Relaxed structures: CuAl with Ga on 5 of 10 Al sites

The cell and atoms relaxed within their starting symmetry. The learned potential PET-MAD chose the sites of any additives.

The crystal (Al5Cu10Ga5), relaxed in r2SCAN:
20
Lattice="6.3196 0.0023 0.0114 2.6034 5.7652 0.0091 2.637 1.7008 7.5617" pbc="T T T"
Cu 8.921 5.766 0.02
Cu 3.013 3.277 0.427
Al 4.007 0.99 0.592
Cu 7.051 4.385 0.985
Al 7.442 1.716 1.449
Ga 5.12 3.295 1.897
Al 9.109 4.912 2.364
Cu 3.185 2.227 2.805
Ga 6.243 5.632 3.177
Cu 7.228 3.344 3.378
Cu 7.635 0.854 3.795
Cu 4.334 4.12 4.209
Ga 5.314 1.828 4.386
Cu 8.372 5.233 4.764
Al 8.763 2.565 5.232
Ga 6.443 4.16 5.687
Al 10.425 5.763 6.147
Cu 4.515 3.09 6.608
Ga 7.577 6.496 6.997
Cu 8.541 4.187 7.154
